Relaxed structures from a DFT study of an adatom of Se on free-standing monolayer 1T-HfSe2

They can include metastable forms and reference structures, such as a clean host or a free molecule. Learned potentials proposed many of the starting structures, and made any amorphous part.

A slab (Hf36Se73, charge +1, net moment 1 μB), relaxed in r2SCAN+rVV10:
109
Lattice="22.5286 0 0 -11.2643 19.5103 0 0 0 19" pbc="T T F"
Se 1.868 1.093 6.892
Se 5.651 1.094 6.915
Se 9.394 1.094 6.941
Se 13.134 1.094 6.943
Se 16.876 1.094 6.918
Se 20.658 1.094 6.894
Se -0.002 4.29 6.925
Se 7.535 4.348 6.948
Se 14.991 4.348 6.95
Se 3.85 4.382 6.868
Se 18.674 4.383 6.869
Se -1.893 7.586 6.913
Se 1.89 7.586 6.913
Se 5.656 7.599 6.944
Se 16.87 7.598 6.944
Se -3.768 10.835 6.933
Se -0.001 10.838 6.915
Se 3.765 10.836 6.934
Se -5.639 14.081 6.933
Se -1.88 14.089 6.923
Se 1.878 14.089 6.925
Se 5.637 14.082 6.936
Se 9.387 14.073 6.944
Se 13.138 14.072 6.942
Se -7.51 17.326 6.911
Se -3.751 17.341 6.918
Se 0 17.345 6.928
Se 3.75 17.342 6.921
Se 7.508 17.327 6.914
Se 11.263 17.253 6.866
Se 11.263 4.347 6.96
Se 9.395 7.593 6.969
Se 13.131 7.593 6.97
Se 7.52 10.835 6.954
Se 11.263 10.834 6.968
Se 15.006 10.835 6.953
Hf 2.036 3.323 8.341
Hf 20.488 3.325 8.342
Hf 11.263 19.362 8.324
Hf -0.001 6.507 8.446
Hf -7.498 19.504 8.439
Hf 7.497 19.504 8.444
Hf 5.69 3.247 8.5
Hf 16.836 3.247 8.501
Hf 9.402 3.252 8.513
Hf 13.124 3.252 8.515
Hf 3.781 6.548 8.494
Hf 7.524 6.511 8.524
Hf 11.263 6.509 8.535
Hf 15.003 6.51 8.525
Hf 18.744 6.549 8.494
Hf -1.874 9.762 8.469
Hf 1.872 9.762 8.469
Hf 5.639 9.766 8.506
Hf 9.39 9.755 8.532
Hf 13.136 9.755 8.532
Hf 16.886 9.767 8.506
Hf -7.504 12.996 8.504
Hf -3.751 13.008 8.483
Hf -0.001 13.008 8.479
Hf 3.749 13.008 8.485
Hf 7.501 12.995 8.506
Hf 11.263 12.996 8.521
Hf -9.358 16.22 8.495
Hf 9.356 16.218 8.497
Hf -5.62 16.258 8.471
Hf -1.874 16.254 8.482
Hf 1.871 16.254 8.483
Hf 5.617 16.258 8.475
Hf -3.746 19.5 8.477
Hf -0.001 19.504 8.493
Hf 3.744 19.5 8.479
Se -0.003 2.2 9.871
Se 3.736 2.175 9.996
Se 18.79 2.177 9.999
Se -1.883 5.39 9.991
Se 1.881 5.389 9.99
Se -0.001 8.65 10.021
Se -1.874 11.916 10.036
Se 1.871 11.915 10.037
Se -3.756 15.177 10.038
Se -0.002 15.17 10.04
Se 3.754 15.177 10.04
Se 11.264 15.188 10.049
Se -5.647 18.433 10.023
Se -1.884 18.42 10.043
Se 1.88 18.42 10.045
Se 5.645 18.433 10.026
Se -9.415 18.451 9.983
Se 9.415 18.451 9.986
Se 7.509 2.153 10.059
Se 11.262 2.155 10.07
Se 15.017 2.154 10.061
Se 5.628 5.417 10.051
Se 9.385 5.414 10.082
Se 13.14 5.414 10.083
Se 16.898 5.418 10.052
Se -3.745 8.675 10.052
Se 3.742 8.674 10.051
Se 7.501 8.676 10.077
Se 11.263 8.675 10.092
Se 15.024 8.677 10.078
Se -5.625 11.93 10.059
Se 5.622 11.929 10.061
Se 9.38 11.932 10.076
Se 13.147 11.933 10.076
Se -7.502 15.185 10.051
Se 7.5 15.185 10.054
Se 0.005 1.992 12.134

A slab (Hf36Se73, charge +1, net moment 1 μB), relaxed in HSE06:
109
Lattice="22.623 0 0 -11.3115 19.5921 0 0 0 19" pbc="T T F"
Se 1.874 1.101 6.901
Se 5.674 1.099 6.907
Se 9.432 1.097 6.924
Se 13.19 1.098 6.923
Se 16.95 1.1 6.904
Se 20.754 1.105 6.904
Se -0.001 4.299 6.942
Se 3.867 4.4 6.862
Se 7.566 4.366 6.932
Se 11.311 4.365 6.939
Se 15.056 4.367 6.931
Se 18.753 4.404 6.861
Se -1.897 7.616 6.907
Se 1.897 7.615 6.907
Se 5.679 7.629 6.928
Se 9.434 7.624 6.949
Se 13.188 7.625 6.949
Se 16.942 7.632 6.929
Se -3.78 10.882 6.92
Se 0 10.883 6.904
Se 3.78 10.881 6.918
Se 7.551 10.881 6.933
Se 11.312 10.88 6.947
Se 15.071 10.881 6.935
Se -5.66 14.142 6.92
Se -1.886 14.148 6.911
Se 1.885 14.148 6.909
Se 5.661 14.142 6.917
Se 9.428 14.132 6.925
Se 13.196 14.132 6.927
Se 11.313 17.329 6.857
Se -7.541 17.401 6.903
Se -3.766 17.414 6.907
Se 0 17.416 6.913
Se 3.766 17.414 6.904
Se 7.542 17.403 6.901
Hf 11.314 19.431 8.331
Hf 2.06 3.342 8.35
Hf 20.56 3.347 8.351
Hf 0 6.534 8.445
Hf -7.527 19.585 8.435
Hf 7.528 19.586 8.432
Hf 5.723 3.262 8.491
Hf 9.445 3.266 8.496
Hf 13.178 3.266 8.495
Hf 16.899 3.263 8.488
Hf 7.558 6.54 8.509
Hf 11.311 6.537 8.515
Hf 15.064 6.54 8.509
Hf 3.802 6.581 8.486
Hf 18.819 6.583 8.485
Hf -5.666 9.811 8.49
Hf -1.88 9.804 8.46
Hf 1.881 9.804 8.459
Hf 5.665 9.81 8.488
Hf 9.431 9.796 8.512
Hf 13.192 9.796 8.513
Hf -7.533 13.049 8.489
Hf 7.533 13.049 8.486
Hf 11.312 13.048 8.504
Hf -3.765 13.063 8.471
Hf 0 13.063 8.468
Hf 3.765 13.063 8.468
Hf -9.394 16.281 8.484
Hf -5.641 16.325 8.462
Hf -1.88 16.322 8.471
Hf 1.881 16.322 8.469
Hf 5.642 16.326 8.458
Hf 9.395 16.281 8.482
Hf -3.759 19.58 8.465
Hf 0 19.585 8.475
Hf 3.76 19.581 8.462
Se -0.004 2.214 9.88
Se 3.765 2.184 9.997
Se 7.548 2.163 10.049
Se 15.075 2.163 10.047
Se 18.857 2.185 9.996
Se -1.899 5.424 9.991
Se 1.898 5.421 9.991
Se 5.658 5.442 10.042
Se 16.964 5.443 10.041
Se -3.763 8.717 10.042
Se 0 8.692 10.015
Se 3.763 8.716 10.042
Se -5.648 11.98 10.047
Se -1.881 11.967 10.027
Se 1.883 11.967 10.025
Se 5.648 11.98 10.045
Se -7.531 15.245 10.042
Se -3.77 15.24 10.029
Se 0.001 15.235 10.03
Se 3.771 15.24 10.026
Se 7.531 15.245 10.039
Se 11.311 15.246 10.035
Se -9.449 18.519 9.983
Se -5.665 18.508 10.016
Se -1.887 18.498 10.032
Se 1.889 18.498 10.03
Se 5.667 18.509 10.013
Se 9.449 18.519 9.981
Se 11.312 2.165 10.053
Se 9.428 5.437 10.065
Se 13.194 5.437 10.065
Se 7.536 8.715 10.061
Se 11.311 8.711 10.073
Se 15.086 8.715 10.062
Se 9.42 11.98 10.058
Se 13.202 11.98 10.06
Se 0.014 1.963 12.143

A slab (Hf36Se73, charge +1, net moment 1 μB), relaxed in HSE06:
109
Lattice="22.623 0 0 -11.3115 19.5921 0 0 0 19" pbc="T T F"
Se 9.426 1.095 7.233
Se 13.202 1.096 7.238
Se 11.308 4.36 7.238
Se -1.879 7.595 7.23
Se 5.66 7.61 7.249
Se 9.422 7.624 7.248
Se 13.185 7.622 7.232
Se 16.948 7.621 7.218
Se -3.77 10.881 7.194
Se 0.009 10.873 7.195
Se 3.783 10.879 7.223
Se 7.548 10.894 7.247
Se 15.069 10.891 7.216
Se -1.878 14.149 7.191
Se -5.661 14.159 7.215
Se 1.9 14.15 7.202
Se -3.774 17.416 7.221
Se 0.01 17.417 7.206
Se 3.795 17.42 7.241
Se 5.644 1.089 7.288
Se 16.975 1.103 7.296
Se 3.822 4.347 7.259
Se 7.54 4.352 7.263
Se 15.078 4.351 7.254
Se 18.797 4.356 7.259
Se 1.888 7.588 7.251
Se 11.305 10.902 7.252
Se 5.679 14.165 7.251
Se 9.44 14.164 7.288
Se 13.186 14.172 7.275
Se -7.557 17.429 7.288
Se 7.586 17.447 7.338
Se -0.001 4.266 7.395
Se 1.782 1.033 7.508
Se 11.313 17.546 7.503
Se 20.851 1.047 7.554
Hf -3.76 13.059 8.749
Hf 0.004 13.062 8.75
Hf 2.068 3.308 8.801
Hf 9.447 3.265 8.803
Hf 13.172 3.269 8.803
Hf 20.565 3.342 8.828
Hf -0.006 6.534 8.824
Hf 7.557 6.539 8.821
Hf 11.309 6.541 8.806
Hf -3.803 6.595 8.796
Hf 3.799 6.582 8.833
Hf 15.06 6.551 8.8
Hf -5.665 9.818 8.758
Hf -1.881 9.805 8.752
Hf 1.879 9.801 8.766
Hf 5.666 9.811 8.793
Hf 9.429 9.796 8.811
Hf 13.197 9.798 8.79
Hf -7.528 13.062 8.784
Hf 3.767 13.061 8.772
Hf 7.534 13.054 8.829
Hf -5.638 16.312 8.796
Hf -1.875 16.317 8.758
Hf 1.886 16.319 8.768
Hf 5.652 16.321 8.829
Hf -3.748 19.571 8.791
Hf -0.001 19.581 8.772
Hf 3.743 19.577 8.808
Hf 18.786 0.028 8.879
Hf 5.734 3.258 8.868
Hf 16.884 3.288 8.872
Hf 11.329 13.038 8.852
Hf -9.402 16.298 8.877
Hf 9.449 16.265 8.862
Hf -7.492 19.571 8.881
Hf -11.267 19.574 9.289
Se -3.773 8.744 10.333
Se -0.004 8.729 10.34
Se 15.089 8.725 10.342
Se -5.634 11.971 10.326
Se -1.878 11.973 10.31
Se 1.879 11.973 10.322
Se -3.743 15.22 10.327
Se 0.003 15.226 10.318
Se 3.751 15.226 10.348
Se -1.866 18.482 10.337
Se 1.866 18.486 10.347
Se 3.818 2.193 10.434
Se 7.58 2.154 10.385
Se 11.311 2.162 10.357
Se 15.04 2.17 10.388
Se 18.799 2.213 10.446
Se 9.436 5.44 10.366
Se 13.189 5.449 10.358
Se -1.94 5.519 10.381
Se 1.904 5.455 10.385
Se 5.672 5.458 10.383
Se 16.946 5.483 10.37
Se 3.763 8.728 10.361
Se 7.539 8.717 10.365
Se 11.318 8.712 10.36
Se 5.637 11.969 10.36
Se 9.422 11.961 10.381
Se 13.225 11.96 10.367
Se -7.486 15.197 10.384
Se 7.518 15.214 10.405
Se 11.325 15.198 10.433
Se -5.591 18.475 10.389
Se 5.593 18.494 10.405
Se -9.231 18.385 10.531
Se -0.032 2.616 10.646
Se 9.195 18.37 10.581
Se 22.151 0.65 11.809

A slab (Hf36Se73), relaxed in HSE06:
109
Lattice="22.623 0 0 -11.3115 19.5921 0 0 0 19" pbc="T T F"
Se 5.64 1.075 7.444
Se 9.444 1.074 7.445
Se 7.541 4.371 7.434
Se 3.773 4.369 7.489
Se 11.309 4.369 7.489
Se 5.645 7.647 7.484
Se 9.437 7.647 7.484
Se 3.76 10.907 7.535
Se 7.541 10.929 7.528
Se 11.322 10.907 7.534
Se -5.657 14.115 7.504
Se -1.882 14.115 7.505
Se 13.187 14.159 7.549
Se -7.571 17.391 7.509
Se -3.77 17.382 7.451
Se 0.031 17.391 7.511
Se 1.824 1.067 7.59
Se 13.258 1.066 7.592
Se 1.85 7.617 7.565
Se 13.232 7.617 7.565
Se -3.77 10.836 7.571
Se -0.019 10.861 7.557
Se 15.102 10.861 7.555
Se 1.895 14.159 7.551
Se 5.664 14.21 7.613
Se 9.418 14.21 7.613
Se 0.002 4.348 7.679
Se 15.08 4.348 7.679
Se -1.922 7.555 7.68
Se 17.006 7.555 7.68
Se 3.81 17.456 7.666
Se 11.272 17.456 7.664
Se 7.541 17.638 7.926
Se 17.095 1.086 7.986
Se 20.61 1.087 7.985
Se 18.853 4.212 7.996
Hf 5.682 3.263 8.996
Hf 9.401 3.263 8.996
Hf 7.541 6.546 9.015
Hf -5.656 16.314 9.029
Hf -1.885 16.314 9.03
Hf -7.521 19.574 9.044
Hf -3.77 19.576 8.977
Hf -0.02 19.574 9.045
Hf 1.98 3.269 9.106
Hf 13.103 3.27 9.106
Hf 3.795 6.551 9.07
Hf 11.287 6.551 9.07
Hf 1.904 9.822 9.1
Hf 5.661 9.815 9.066
Hf 9.422 9.815 9.066
Hf 13.179 9.822 9.098
Hf -3.77 13.056 9.08
Hf 0.001 13.056 9.09
Hf 3.783 13.088 9.121
Hf 7.541 13.076 9.137
Hf 11.3 13.088 9.12
Hf 15.081 13.056 9.088
Hf 1.888 16.311 9.137
Hf 13.194 16.311 9.135
Hf 0.041 6.579 9.221
Hf 15.041 6.579 9.22
Hf -5.655 9.792 9.15
Hf -1.886 9.792 9.151
Hf 9.392 16.358 9.25
Hf 18.853 6.524 9.343
Hf 5.691 16.358 9.25
Hf -11.276 19.564 9.278
Hf 3.734 19.564 9.28
Hf -1.689 3.309 9.37
Hf 16.771 3.309 9.37
Hf 18.852 0.188 9.876
Se 3.873 2.16 10.612
Se 7.541 2.157 10.551
Se 11.21 2.161 10.613
Se 5.688 5.429 10.58
Se 9.394 5.43 10.58
Se 3.796 8.712 10.636
Se 7.541 8.695 10.604
Se 11.287 8.712 10.635
Se -7.497 15.232 10.639
Se -3.771 15.245 10.603
Se -0.043 15.231 10.641
Se -5.62 18.495 10.577
Se -1.921 18.495 10.578
Se 1.976 5.451 10.68
Se 13.106 5.451 10.68
Se 0.032 8.756 10.719
Se 15.05 8.757 10.718
Se -5.652 11.994 10.662
Se -1.888 11.994 10.663
Se 1.875 11.972 10.661
Se 5.651 11.953 10.665
Se 9.431 11.953 10.665
Se 13.208 11.973 10.659
Se 3.713 15.194 10.724
Se 11.369 15.195 10.722
Se -9.31 18.473 10.711
Se 1.77 18.473 10.713
Se 0.289 2.164 10.824
Se 14.793 2.164 10.825
Se -3.77 8.775 10.773
Se 7.541 15.183 10.782
Se -1.802 5.534 10.864
Se 16.885 5.535 10.864
Se 5.49 18.37 10.954
Se 9.593 18.371 10.953
Se 17.675 2.019 11.566
Se 20.027 2.019 11.565

A slab (Hf36Se73, charge -1, net moment 1 μB), relaxed in r2SCAN+rVV10:
109
Lattice="22.5286 0 0 -11.2643 19.5103 0 0 0 19" pbc="T T F"
Se 7.515 4.348 7.436
Se 5.622 1.068 7.455
Se 9.404 1.07 7.462
Se 3.762 4.348 7.483
Se 11.264 4.35 7.499
Se 5.627 7.612 7.477
Se 9.402 7.611 7.485
Se -0.02 10.817 7.547
Se 3.746 10.859 7.517
Se 7.514 10.882 7.518
Se 11.28 10.857 7.528
Se -5.633 14.058 7.514
Se -1.875 14.06 7.511
Se 1.885 14.101 7.545
Se -7.533 17.319 7.511
Se -3.753 17.311 7.466
Se 0.028 17.323 7.514
Se 1.821 1.061 7.586
Se 13.201 1.064 7.599
Se 1.845 7.582 7.551
Se 13.178 7.581 7.57
Se -3.756 10.793 7.565
Se 15.04 10.815 7.559
Se 5.642 14.15 7.599
Se 9.383 14.148 7.601
Se 13.138 14.097 7.55
Se -0.002 4.326 7.654
Se 15.021 4.328 7.672
Se -1.919 7.523 7.672
Se 16.935 7.522 7.682
Se 3.792 17.384 7.658
Se 11.231 17.38 7.655
Se 7.511 17.56 7.897
Se 17.012 1.088 7.978
Se 20.536 1.084 7.97
Se 18.772 4.2 7.997
Hf 5.658 3.252 9.002
Hf 9.364 3.252 9.011
Hf 7.511 6.517 9.016
Hf -5.629 16.245 9.042
Hf -1.876 16.245 9.043
Hf -7.488 19.494 9.049
Hf -3.753 19.496 8.996
Hf 1.966 3.26 9.095
Hf 13.056 3.26 9.114
Hf 3.778 6.523 9.056
Hf 11.245 6.523 9.074
Hf -1.876 9.747 9.144
Hf 1.891 9.774 9.085
Hf 5.637 9.771 9.053
Hf 9.386 9.771 9.061
Hf 13.131 9.774 9.103
Hf -3.753 12.997 9.086
Hf 0.002 13 9.086
Hf 3.766 13.028 9.106
Hf 7.511 13.018 9.121
Hf 11.256 13.028 9.114
Hf 15.02 13 9.094
Hf 1.882 16.244 9.135
Hf 13.141 16.243 9.135
Hf -0.017 19.494 9.058
Hf 0.038 6.543 9.205
Hf 14.984 6.543 9.225
Hf 16.899 9.747 9.153
Hf 5.668 16.288 9.232
Hf 9.354 16.288 9.232
Hf -3.753 6.497 9.341
Hf -11.228 19.483 9.266
Hf 3.722 19.483 9.275
Hf -1.683 3.299 9.363
Hf 16.704 3.3 9.376
Hf 18.776 0.198 9.852
Se 3.852 2.156 10.616
Se 7.508 2.152 10.563
Se 11.167 2.154 10.628
Se 5.661 5.413 10.577
Se 9.355 5.413 10.586
Se 3.78 8.676 10.622
Se 7.509 8.662 10.603
Se 11.239 8.678 10.637
Se 1.873 11.92 10.648
Se 5.63 11.904 10.65
Se -7.469 15.167 10.646
Se -3.753 15.179 10.617
Se -0.037 15.163 10.643
Se -5.599 18.419 10.588
Se -1.911 18.418 10.591
Se 1.969 5.433 10.668
Se 13.052 5.433 10.688
Se 0.036 8.718 10.712
Se 14.99 8.72 10.728
Se -5.628 11.944 10.665
Se -1.875 11.942 10.659
Se 9.39 11.906 10.655
Se 13.15 11.924 10.659
Se 3.705 15.129 10.714
Se 11.318 15.133 10.717
Se -9.276 18.397 10.708
Se 1.769 18.393 10.714
Se 0.295 2.154 10.818
Se 14.729 2.152 10.833
Se -3.75 8.738 10.772
Se 7.511 15.12 10.766
Se -1.788 5.516 10.858
Se 16.818 5.516 10.87
Se 5.48 18.293 10.938
Se 9.546 18.295 10.935
Se 17.596 2.014 11.564
Se 19.961 2.016 11.556

A slab (Hf36Se73, charge -1, net moment 1 μB), relaxed in r2SCAN+rVV10:
109
Lattice="22.5286 0 0 -11.2643 19.5103 0 0 0 19" pbc="T T F"
Se 9.376 1.093 7.019
Se 13.15 1.085 7.006
Se 11.247 4.344 7.014
Se 15.031 4.332 7.017
Se -1.855 7.566 7.044
Se 9.367 7.601 7.045
Se 13.128 7.602 7.015
Se 16.903 7.584 7.008
Se -3.747 10.835 6.995
Se 0.012 10.826 7.013
Se 3.762 10.836 7.042
Se 15.008 10.847 7.02
Se -5.641 14.108 7.03
Se -1.871 14.089 6.991
Se 1.896 14.089 7.011
Se -3.773 17.345 7.029
Se 0.009 17.341 6.993
Se 3.786 17.338 7.041
Se 5.604 1.09 7.122
Se 16.929 1.073 7.082
Se 7.461 4.327 7.079
Se 18.803 4.317 7.084
Se 1.875 7.562 7.08
Se 5.612 7.578 7.073
Se 7.509 10.864 7.073
Se 11.25 10.889 7.079
Se 5.655 14.108 7.078
Se 13.125 14.116 7.121
Se -7.537 17.361 7.13
Se 0.024 4.297 7.168
Se 3.703 4.291 7.174
Se 9.402 14.162 7.173
Se 7.557 17.345 7.165
Se 20.815 0.992 7.429
Se 1.725 0.988 7.499
Se 11.273 17.526 7.498
Hf 11.266 0.004 8.549
Hf -1.874 16.26 8.55
Hf 15.025 0.002 8.59
Hf 9.379 3.251 8.583
Hf 13.136 3.253 8.554
Hf 16.891 3.257 8.615
Hf -3.751 6.5 8.592
Hf 7.504 6.502 8.614
Hf 11.26 6.508 8.575
Hf 15.017 6.511 8.555
Hf -5.633 9.756 8.552
Hf -1.88 9.754 8.569
Hf 1.877 9.753 8.596
Hf 5.632 9.757 8.612
Hf 9.387 9.764 8.614
Hf 13.14 9.766 8.584
Hf -7.498 13.01 8.601
Hf -3.752 13.006 8.551
Hf 0.004 13.007 8.552
Hf 3.758 13.012 8.594
Hf -5.632 16.261 8.631
Hf 1.879 16.264 8.566
Hf -3.749 19.502 8.6
Hf 3.795 0.002 8.736
Hf 18.783 0.019 8.713
Hf 5.616 3.245 8.71
Hf 20.642 3.237 8.716
Hf -0.013 6.495 8.661
Hf 3.743 6.499 8.657
Hf 7.509 13.023 8.655
Hf 11.264 13.028 8.71
Hf -9.366 16.227 8.736
Hf 5.634 16.277 8.657
Hf 1.862 3.247 8.826
Hf 9.385 16.278 8.825
Hf -11.211 19.481 9.5
Se 11.271 2.165 10.119
Se 14.985 2.178 10.14
Se 9.399 5.419 10.147
Se 13.141 5.422 10.115
Se 16.872 5.447 10.141
Se -3.762 8.696 10.124
Se 11.272 8.664 10.147
Se 15.026 8.67 10.121
Se -5.597 11.904 10.123
Se -1.871 11.93 10.111
Se 1.864 11.934 10.135
Se -3.711 15.152 10.128
Se 0 15.17 10.11
Se -1.841 18.41 10.121
Se 1.854 18.424 10.121
Se 7.553 2.156 10.182
Se 5.648 5.447 10.212
Se -1.921 5.504 10.217
Se -0.011 8.712 10.16
Se 3.749 8.7 10.177
Se 7.509 8.674 10.168
Se 5.607 11.917 10.175
Se 9.372 11.9 10.211
Se 13.175 11.895 10.183
Se -7.414 15.086 10.225
Se 3.716 15.168 10.157
Se -5.505 18.392 10.225
Se 5.538 18.426 10.214
Se 3.804 2.173 10.33
Se 18.696 2.214 10.252
Se 1.879 5.51 10.271
Se 7.433 15.132 10.268
Se 11.286 15.134 10.329
Se -0.071 2.477 10.461
Se -8.938 18.17 10.478
Se 9.083 18.337 10.459
Se -10.656 19.153 12.009

A slab (Hf36Se73, charge -1, net moment 1 μB), relaxed in r2SCAN+rVV10:
109
Lattice="22.5286 0 0 -11.2643 19.5103 0 0 0 19" pbc="T T F"
Se 9.387 7.571 7.321
Se 7.492 10.85 7.341
Se 11.283 10.85 7.344
Se 3.759 4.33 7.448
Se 7.5 4.297 7.388
Se 11.275 4.298 7.389
Se 15.015 4.331 7.449
Se 5.611 7.585 7.358
Se 13.163 7.586 7.361
Se 3.718 10.864 7.404
Se 15.055 10.865 7.409
Se 9.387 14.075 7.388
Se 5.566 1.033 7.534
Se 9.386 1.037 7.462
Se 13.207 1.034 7.533
Se 1.812 7.556 7.473
Se 16.961 7.557 7.477
Se -3.732 10.843 7.468
Se -0.025 10.843 7.466
Se -5.624 14.132 7.489
Se -1.879 14.106 7.48
Se 1.868 14.132 7.486
Se 5.618 14.175 7.483
Se 13.157 14.176 7.487
Se -3.775 17.333 7.515
Se 0.019 17.333 7.513
Se -1.879 7.541 7.566
Se -7.553 17.377 7.624
Se 3.797 17.377 7.62
Se 1.706 0.986 7.826
Se 17.066 0.985 7.825
Se -0.16 4.228 7.767
Se 18.935 4.229 7.767
Se 7.504 17.542 7.798
Se 11.269 17.543 7.8
Se 20.649 1.047 8.094
Hf 9.386 3.248 8.95
Hf 7.51 6.501 8.892
Hf 11.264 6.501 8.894
Hf 5.624 9.746 8.9
Hf 9.387 9.745 8.87
Hf 13.149 9.747 8.904
Hf 9.386 16.166 8.948
Hf 11.272 -0.002 9.05
Hf 1.913 3.273 9.037
Hf 5.641 3.25 9.009
Hf 13.131 3.25 9.011
Hf 16.86 3.272 9.035
Hf 3.754 6.51 8.974
Hf 15.021 6.51 8.977
Hf -5.624 9.751 8.991
Hf 1.869 9.75 8.988
Hf -7.506 13.013 9.001
Hf -3.754 13.007 9.032
Hf -0.002 13.007 9.029
Hf 3.75 13.012 8.996
Hf 7.49 12.977 8.953
Hf 11.283 12.978 8.955
Hf 7.5 -0.002 9.051
Hf 0.007 6.47 9.142
Hf 18.767 6.47 9.145
Hf -1.878 9.733 9.056
Hf -5.651 16.27 9.107
Hf -1.878 16.261 9.06
Hf 1.894 16.269 9.104
Hf 3.723 0.026 9.213
Hf 15.048 0.025 9.211
Hf 5.662 16.261 9.181
Hf 13.11 16.262 9.185
Hf 20.649 3.148 9.73
Hf 18.873 0.027 9.805
Hf 22.423 0.03 9.808
Se 7.522 8.67 10.441
Se 11.25 8.67 10.443
Se 9.386 5.447 10.466
Se 5.674 5.459 10.507
Se 13.099 5.459 10.509
Se 3.791 8.7 10.508
Se 14.983 8.7 10.512
Se 5.638 11.879 10.505
Se 9.386 11.864 10.47
Se 13.135 11.879 10.509
Se 7.541 2.198 10.558
Se 11.232 2.198 10.558
Se 1.976 5.516 10.625
Se 16.797 5.515 10.627
Se -3.78 8.723 10.616
Se 0.026 8.723 10.614
Se -5.642 11.913 10.562
Se -1.877 11.933 10.589
Se 1.888 11.913 10.558
Se 7.519 15.026 10.604
Se 11.254 15.025 10.606
Se 3.731 15.111 10.646
Se -3.741 15.157 10.615
Se -0.013 15.156 10.613
Se -1.877 18.433 10.607
Se 3.856 2.236 10.66
Se 14.92 2.235 10.659
Se -7.486 15.112 10.65
Se -5.578 18.421 10.676
Se 1.823 18.421 10.674
Se -1.877 5.568 10.837
Se -9.274 18.342 10.904
Se 5.517 18.339 10.903
Se 0.401 2.478 10.976
Se 18.371 2.485 10.979
Se 9.393 17.782 11.007
Se 20.633 0.787 11.679

A slab (Hf36Se73, charge -1, net moment 1 μB), relaxed in HSE06:
109
Lattice="22.623 0 0 -11.3115 19.5921 0 0 0 19" pbc="T T F"
Se 9.414 1.09 6.981
Se 13.208 1.083 6.963
Se 17.01 1.069 7.046
Se 7.494 4.339 7.037
Se 15.099 4.344 6.971
Se 18.891 4.327 7.046
Se 11.297 4.357 6.968
Se -1.858 7.593 6.999
Se 1.886 7.589 7.035
Se 5.639 7.605 7.028
Se 9.409 7.629 6.999
Se 13.187 7.631 6.968
Se 16.978 7.612 6.963
Se -3.76 10.88 6.952
Se 0.015 10.869 6.966
Se 3.78 10.879 6.995
Se 7.545 10.906 7.027
Se 11.301 10.933 7.037
Se 15.074 10.895 6.981
Se -1.879 14.146 6.952
Se 1.906 14.145 6.966
Se -5.664 14.167 6.998
Se 5.682 14.165 7.034
Se -3.789 17.414 6.998
Se 0.009 17.409 6.952
Se 3.806 17.405 6.998
Se 5.619 1.084 7.099
Se 0.029 4.306 7.135
Se 3.719 4.303 7.14
Se 9.445 14.221 7.139
Se 13.182 14.184 7.099
Se -7.569 17.432 7.116
Se 7.597 17.415 7.134
Se 20.917 0.985 7.423
Se 1.724 0.982 7.498
Se 11.324 17.609 7.498
Hf 11.317 -0.002 8.509
Hf 9.422 3.26 8.541
Hf 13.197 3.262 8.509
Hf -3.762 6.522 8.548
Hf 11.311 6.531 8.529
Hf 15.085 6.533 8.509
Hf -5.652 9.793 8.509
Hf -1.884 9.79 8.524
Hf 13.199 9.802 8.541
Hf -3.764 13.056 8.515
Hf 0.007 13.057 8.508
Hf 3.777 13.063 8.549
Hf -1.877 16.324 8.516
Hf 1.891 16.328 8.524
Hf 3.783 19.589 8.548
Hf 16.968 3.265 8.573
Hf -0.009 6.518 8.62
Hf 3.76 6.522 8.615
Hf 7.538 6.527 8.569
Hf 1.888 9.79 8.55
Hf 5.657 9.796 8.565
Hf 9.428 9.801 8.569
Hf -7.529 13.064 8.571
Hf 7.544 13.075 8.614
Hf -5.65 16.323 8.603
Hf 5.662 16.341 8.619
Hf -3.766 19.581 8.571
Hf 18.87 0.012 8.692
Hf 20.736 3.244 8.692
Hf 5.644 3.257 8.672
Hf 11.313 13.077 8.671
Hf -9.406 16.308 8.732
Hf -7.514 19.584 8.732
Hf 1.869 3.256 8.802
Hf 9.427 16.346 8.801
Hf -11.258 19.561 9.538
Se 7.592 2.165 10.147
Se 11.323 2.171 10.077
Se 15.05 2.184 10.097
Se 9.443 5.439 10.102
Se 13.2 5.441 10.07
Se 16.945 5.467 10.097
Se -3.775 8.728 10.08
Se -0.008 8.748 10.116
Se 3.769 8.735 10.132
Se 7.543 8.707 10.124
Se 11.323 8.695 10.102
Se 15.093 8.701 10.076
Se -5.617 11.945 10.086
Se 13.233 11.936 10.146
Se -1.874 11.974 10.07
Se 1.875 11.979 10.09
Se 5.631 11.961 10.131
Se -3.719 15.209 10.096
Se 0.005 15.228 10.07
Se 3.732 15.225 10.115
Se -1.842 18.485 10.086
Se 1.865 18.497 10.08
Se 18.773 2.223 10.222
Se -1.928 5.531 10.18
Se 1.892 5.54 10.235
Se 5.677 5.471 10.172
Se 9.412 11.941 10.171
Se -7.437 15.143 10.2
Se 7.46 15.184 10.234
Se -5.521 18.462 10.2
Se 5.557 18.496 10.179
Se 3.831 2.189 10.303
Se 11.332 15.18 10.302
Se -0.066 2.51 10.449
Se 9.105 18.394 10.449
Se -8.983 18.248 10.471
Se -10.771 19.279 12.048
